Relaxed surfaces of KLaZrO4 (P4/nmm)

Miller indices refer to the conventional cell with roughly a = 4.0 Å, c = 13.4 Å. A slab's termination, or an adsorbate's site, needn't be the most stable one. Unless it was free, the lattice is the bulk crystal's, which may come from another functional.

A (001) slab (2 K, 2 La, 8 O and 2 Zr atoms), relaxed in r2SCAN+rVV10:
14
Lattice="3.9941 0 0 0 3.9941 0 0 0 27.1404" pbc="T T F"
K 2.996 2.996 7.815
O 0.999 0.999 8.15
Zr 0.999 0.999 10.059
O 2.996 0.999 10.596
O 0.999 2.996 10.596
La 2.996 2.996 12.189
O 0.999 0.999 12.68
O 2.996 2.996 14.46
La 0.999 0.999 14.952
O 2.996 0.999 16.544
O 0.999 2.996 16.544
Zr 2.996 2.996 17.081
O 2.996 2.996 18.99
K 0.999 0.999 19.326

A (001) slab (4 K, 4 La, 16 O and 4 Zr atoms), relaxed in r2SCAN+rVV10 with the first 16 atoms held:
28
Lattice="3.9941 0 0 0 3.9941 0 0 0 40.9583" pbc="T T F"
O 0.999 0.999 12.68
O 2.996 2.996 14.46
La 0.999 0.999 14.951
O 2.996 0.999 16.539
O 0.999 2.996 16.539
Zr 2.996 2.996 17.077
O 2.996 2.996 18.99
K 0.999 0.999 19.32
K 2.996 2.996 21.638
O 0.999 0.999 21.968
Zr 0.999 0.999 23.882
O 2.996 0.999 24.419
O 0.999 2.996 24.419
La 2.996 2.996 26.007
O 0.999 0.999 26.498
O 2.996 2.996 28.278
K 2.996 2.996 7.815
O 0.999 0.999 8.15
Zr 0.999 0.999 10.059
O 2.996 0.999 10.596
O 0.999 2.996 10.596
La 2.996 2.996 12.189
La 0.999 0.999 28.77
O 2.996 0.999 30.362
O 0.999 2.996 30.362
Zr 2.996 2.996 30.899
O 2.996 2.996 32.808
K 0.999 0.999 33.144
